Relaxed crystal structures

Zr3GeN2 (P63/mmc), relaxed in r2SCAN:
{"group": "P6_3/mmc", "cell": {"a": 3.233, "c": 19.228}, "sites": [["Zr", "2a", 0, 0, 0], ["Zr", "4f", "1/3", "2/3", 0.1373], ["Ge", "2b", 0, 0, 0.25], ["N", "4f", "1/3", "2/3", 0.5678]]}

Zr2Nb (P-3m1), relaxed in r2SCAN:
{"group": "P-3m1", "cell": {"a": 4.878, "c": 3.077}, "sites": [["Nb", "1a", 0, 0, 0], ["Zr", "2d", "1/3", "2/3", 0.2835]]}

Zr8Re (R-3), relaxed in r2SCAN:
{"group": "R-3", "cell": {"a": 8.67, "c": 9.211}, "sites": [["Re", "3a", 0, 0, 0], ["Zr", "6c", 0, 0, 0.3078], ["Zr", "18f", 0.3039, -0.0088, 0.0984]]}

Zr4Ti4Re (R3), relaxed in r2SCAN:
{"group": "R3", "cell": {"a": 8.267, "c": 8.923}, "sites": [["Re", "3a", 0, 0, 0], ["Zr", "3a", 0, 0, 0.3204], ["Ti", "3a", 0, 0, 0.7072], ["Ti", "9b", 0.3066, 0.0032, 0.0866], ["Zr", "9b", -0.312, 0.0202, -0.1092]]}

Zr8Tc (R-3), relaxed in r2SCAN:
{"group": "R-3", "cell": {"a": 8.659, "c": 9.196}, "sites": [["Tc", "3a", 0, 0, 0], ["Zr", "6c", 0, 0, 0.3088], ["Zr", "18f", 0.3029, -0.0095, 0.0984]]}

Zr5Mo (C2/m), relaxed in r2SCAN:
{"group": "C2/m", "cell": {"a": 10.545, "b": 4.898, "c": 6.098, "beta": 124.19}, "sites": [["Mo", "2a", 0, 0, 0], ["Zr", "2c", 0, 0, 0.5], ["Zr", "4i", 0.2933, 0, 0.1475], ["Zr", "4i", 0.3533, 0, 0.6956]]}

Zr7NbW (R3), relaxed in r2SCAN:
{"group": "R3", "cell": {"a": 8.54, "c": 9.318}, "sites": [["W", "3a", 0, 0, 0], ["Zr", "3a", 0, 0, 0.3129], ["Nb", "3a", 0, 0, 0.7154], ["Zr", "9b", 0.3199, 0.0014, 0.1111], ["Zr", "9b", -0.3131, 0.0168, -0.0822]]}

Sc2Zr6Ir (R-3), relaxed in r2SCAN:
{"group": "R-3", "cell": {"a": 8.721, "c": 9.121}, "sites": [["Ir", "3a", 0, 0, 0], ["Sc", "6c", 0, 0, 0.3137], ["Zr", "18f", 0.2992, -0.0096, 0.0975]]}

Zr3Ti5Re (P1), relaxed in r2SCAN:
{"group": "P1", "cell": {"a": 5.689, "b": 5.495, "c": 5.545, "alpha": 96.91, "beta": 97.58, "gamma": 92.44}, "sites": [["Re", "1a", 0, 0, 0], ["Zr", "1a", 0.3039, 0.3162, 0.3385], ["Zr", "1a", 0.6807, 0.6933, 0.6593], ["Zr", "1a", 0.5642, 0.2289, 0.8926], ["Ti", "1a", 0.4015, 0.7771, 0.1136], ["Ti", "1a", 0.0797, 0.3949, 0.8015], ["Ti", "1a", 0.7963, 0.1175, 0.3967], ["Ti", "1a", 0.8974, 0.6152, 0.1997], ["Ti", "1a", 0.1894, 0.8714, 0.5981]]}

Zr5Ti3Tc (R3), relaxed in r2SCAN:
{"group": "R3", "cell": {"a": 8.386, "c": 8.932}, "sites": [["Tc", "3a", 0, 0, 0], ["Zr", "3a", 0, 0, 0.3136], ["Zr", "3a", 0, 0, 0.6856], ["Ti", "9b", 0.2987, -0.0061, 0.0865], ["Zr", "9b", -0.3053, 0.0101, -0.1119]]}

Zr8Re (C2/m), relaxed in r2SCAN:
{"group": "C2/m", "cell": {"a": 10.466, "b": 4.856, "c": 9.115, "beta": 120.88}, "sites": [["Re", "2a", 0, 0, 0], ["Zr", "4i", -0.0154, 0, 0.3098], ["Zr", "4i", 0.2915, 0, 0.0976], ["Zr", "4i", 0.3286, 0, 0.4472], ["Zr", "4i", 0.3605, 0, 0.8032]]}

Zr8Re (P-6m2), relaxed in r2SCAN:
{"group": "P-6m2", "cell": {"a": 5.01, "c": 9.083}, "sites": [["Re", "1c", "1/3", "2/3", 0], ["Zr", "1e", "2/3", "1/3", 0], ["Zr", "2h", "1/3", "2/3", 0.3116], ["Zr", "2i", "2/3", "1/3", 0.3347], ["Zr", "2g", 0, 0, 0.1612], ["Zr", "1b", 0, 0, 0.5]]}

Zr6Ti2Re (C2/m), relaxed in r2SCAN:
{"group": "C2/m", "cell": {"a": 10.248, "b": 4.706, "c": 8.968, "beta": 119.74}, "sites": [["Re", "2a", 0, 0, 0], ["Zr", "4i", -0.0235, 0, 0.3032], ["Ti", "4i", 0.2833, 0, 0.0876], ["Zr", "4i", 0.3284, 0, 0.4413], ["Zr", "4i", 0.3619, 0, 0.8077]]}
